Relaxed surfaces of Rb2Au3Ga2 (P21/c)

Miller indices refer to the conventional cell with roughly a = 7.2 Å, b = 7.2 Å, c = 8.9 Å, beta = 110.2°. A slab's termination, or an adsorbate's site, needn't be the most stable one. Unless it was free, the lattice is the bulk crystal's, which may come from another functional.

A (100) slab (12 Au, 8 Ga and 8 Rb atoms), relaxed in r2SCAN with the first 14 atoms held:
28
Lattice="7.1077 0 0 0 8.7982 0 0 0 28.9714" pbc="T T F"
Au 1.27 0.537 11.75
Au 2.284 4.936 11.75
Ga 2.891 2.432 12.095
Ga 0.663 6.831 12.095
Rb 6.502 3.326 13.251
Rb 4.16 7.725 13.251
Au 3.554 1.978 14.486
Au 0 6.377 14.486
Rb 0.606 0.63 15.721
Rb 2.948 5.029 15.721
Ga 4.217 1.524 16.876
Ga 6.445 5.923 16.876
Au 5.838 3.419 17.221
Au 4.824 7.818 17.221
Au 7.044 8.264 8.06
Rb 0.527 2.931 9.088
Rb 3.116 7.474 9.069
Ga 4.22 3.951 10.442
Ga 6.394 8.364 10.438
Au 5.865 5.818 10.64
Au 4.802 1.463 10.68
Au 2.311 2.537 18.332
Au 1.248 6.892 18.291
Ga 0.666 4.404 18.53
Ga 2.841 8.789 18.533
Rb 6.67 0.881 19.903
Rb 4.081 5.423 19.883
Au 3.49 0.091 20.911

A (100) slab with H added as an adsorbate (12 Au, 8 Ga, 1 H and 8 Rb atoms), relaxed in r2SCAN with the first 21 atoms held:
29
Lattice="7.1077 0 0 0 8.7982 0 0 0 28.9714" pbc="T T F"
Au 7.044 8.264 6.81
Rb 0.527 2.931 7.838
Rb 3.116 7.474 7.819
Ga 4.22 3.951 9.192
Ga 6.394 8.364 9.188
Au 4.802 1.463 9.43
Au 5.865 5.818 9.39
Au 1.27 0.537 10.5
Au 2.284 4.936 10.5
Ga 2.891 2.432 10.845
Ga 0.663 6.831 10.845
Rb 6.502 3.326 12.001
Rb 4.16 7.725 12.001
Au 3.554 1.978 13.236
Au 0 6.377 13.236
Rb 0.606 0.63 14.471
Rb 2.948 5.029 14.471
Ga 4.217 1.524 15.626
Ga 6.445 5.923 15.626
Au 5.838 3.419 15.971
Au 4.824 7.818 15.971
Au 1.419 6.861 16.986
Au 2.313 2.539 17.051
Ga 0.697 4.407 17.243
Ga 2.974 8.766 17.46
Rb 6.803 0.862 18.724
Rb 4.111 5.021 18.767
Au 3.617 1.5 19.367
H 4.302 2.381 20.584

A (100) slab with H added as an adsorbate (12 Au, 8 Ga, 1 H and 8 Rb atoms), relaxed in r2SCAN with the first 21 atoms held:
29
Lattice="7.1077 0 0 0 8.7982 0 0 0 28.9714" pbc="T T F"
Au 7.044 8.264 6.81
Rb 0.527 2.931 7.838
Rb 3.116 7.474 7.819
Ga 4.22 3.951 9.192
Ga 6.394 8.364 9.188
Au 4.802 1.463 9.43
Au 5.865 5.818 9.39
Au 1.27 0.537 10.5
Au 2.284 4.936 10.5
Ga 2.891 2.432 10.845
Ga 0.663 6.831 10.845
Rb 6.502 3.326 12.001
Rb 4.16 7.725 12.001
Au 3.554 1.978 13.236
Au 0 6.377 13.236
Rb 0.606 0.63 14.471
Rb 2.948 5.029 14.471
Ga 4.217 1.524 15.626
Ga 6.445 5.923 15.626
Au 5.838 3.419 15.971
Au 4.824 7.818 15.971
Au 2.234 2.478 17.026
Au 1.175 6.864 17.195
Ga 2.827 8.788 17.181
Ga 0.65 4.372 17.324
Rb 4.101 5.182 18.625
Rb 6.454 0.824 18.688
Au 2.346 7.939 19.504
H 2.542 7.9 21.116

A (100) slab with H added as an adsorbate (12 Au, 8 Ga, 1 H and 8 Rb atoms), relaxed in r2SCAN with the first 21 atoms held:
29
Lattice="7.1077 0 0 0 8.7982 0 0 0 28.9714" pbc="T T F"
Au 7.044 8.264 6.81
Rb 0.527 2.931 7.838
Rb 3.116 7.474 7.819
Ga 4.22 3.951 9.192
Ga 6.394 8.364 9.188
Au 4.802 1.463 9.43
Au 5.865 5.818 9.39
Au 1.27 0.537 10.5
Au 2.284 4.936 10.5
Ga 2.891 2.432 10.845
Ga 0.663 6.831 10.845
Rb 6.502 3.326 12.001
Rb 4.16 7.725 12.001
Au 3.554 1.978 13.236
Au 0 6.377 13.236
Rb 0.606 0.63 14.471
Rb 2.948 5.029 14.471
Ga 4.217 1.524 15.626
Ga 6.445 5.923 15.626
Au 5.838 3.419 15.971
Au 4.824 7.818 15.971
Au 2.261 2.597 17.017
Au 1.252 6.909 17.051
Ga 2.82 0.05 17.245
Ga 0.596 4.426 17.46
Rb 4.163 5.431 18.637
Rb 6.645 1.015 18.684
H 6.922 4.365 18.892
Au 3.421 0.102 19.63

A (100) slab with CO added as an adsorbate (12 Au, 1 C, 8 Ga, 1 O and 8 Rb atoms), relaxed in r2SCAN with the first 21 atoms held:
30
Lattice="7.1077 0 0 0 8.7982 0 0 0 28.9714" pbc="T T F"
Au 7.044 8.264 6.81
Rb 0.527 2.931 7.838
Rb 3.116 7.474 7.819
Ga 4.22 3.951 9.192
Ga 6.394 8.364 9.188
Au 4.802 1.463 9.43
Au 5.865 5.818 9.39
Au 1.27 0.537 10.5
Au 2.284 4.936 10.5
Ga 2.891 2.432 10.845
Ga 0.663 6.831 10.845
Rb 6.502 3.326 12.001
Rb 4.16 7.725 12.001
Au 3.554 1.978 13.236
Au 0 6.377 13.236
Rb 0.606 0.63 14.471
Rb 2.948 5.029 14.471
Ga 4.217 1.524 15.626
Ga 6.445 5.923 15.626
Au 5.838 3.419 15.971
Au 4.824 7.818 15.971
Au 1.357 6.859 17.008
Au 2.321 2.536 17.084
Ga 0.693 4.403 17.245
Ga 2.934 8.745 17.421
Rb 6.698 0.811 18.568
Rb 4.098 5.188 18.625
Au 3.355 1.349 19.426
C 3.86 1.886 21.295
O 4.237 1.527 22.324

A (100) slab with CO added as an adsorbate (12 Au, 1 C, 8 Ga, 1 O and 8 Rb atoms), relaxed in r2SCAN with the first 21 atoms held:
30
Lattice="7.1077 0 0 0 8.7982 0 0 0 28.9714" pbc="T T F"
Au 7.044 8.264 6.81
Rb 0.527 2.931 7.838
Rb 3.116 7.474 7.819
Ga 4.22 3.951 9.192
Ga 6.394 8.364 9.188
Au 4.802 1.463 9.43
Au 5.865 5.818 9.39
Au 1.27 0.537 10.5
Au 2.284 4.936 10.5
Ga 2.891 2.432 10.845
Ga 0.663 6.831 10.845
Rb 6.502 3.326 12.001
Rb 4.16 7.725 12.001
Au 3.554 1.978 13.236
Au 0 6.377 13.236
Rb 0.606 0.63 14.471
Rb 2.948 5.029 14.471
Ga 4.217 1.524 15.626
Ga 6.445 5.923 15.626
Au 5.838 3.419 15.971
Au 4.824 7.818 15.971
Au 1.317 6.858 17.031
Au 2.335 2.539 17.113
Ga 0.689 4.39 17.253
Ga 2.908 8.742 17.375
Rb 6.705 0.846 18.647
Rb 4.102 5.212 18.628
Au 3.346 1.264 19.441
C 4.367 1.889 21.09
O 5.474 1.798 21.433

A (100) slab (12 Au, 8 Ga and 8 Rb atoms), relaxed in r2SCAN with the first 21 atoms held:
28
Lattice="7.1077 0 0 0 8.7982 0 0 0 28.9714" pbc="T T F"
Au 7.044 8.264 6.81
Rb 0.527 2.931 7.838
Rb 3.116 7.474 7.819
Ga 4.22 3.951 9.192
Ga 6.394 8.364 9.188
Au 4.802 1.463 9.43
Au 5.865 5.818 9.39
Au 1.27 0.537 10.5
Au 2.284 4.936 10.5
Ga 2.891 2.432 10.845
Ga 0.663 6.831 10.845
Rb 6.502 3.326 12.001
Rb 4.16 7.725 12.001
Au 3.554 1.978 13.236
Au 0 6.377 13.236
Rb 0.606 0.63 14.471
Rb 2.948 5.029 14.471
Ga 4.217 1.524 15.626
Ga 6.445 5.923 15.626
Au 5.838 3.419 15.971
Au 4.824 7.818 15.971
Au 2.348 2.534 17.139
Au 1.279 6.862 17.061
Ga 0.682 4.378 17.254
Ga 2.888 8.734 17.345
Rb 6.642 0.885 18.647
Rb 4.092 5.191 18.634
Au 3.269 1.159 19.486
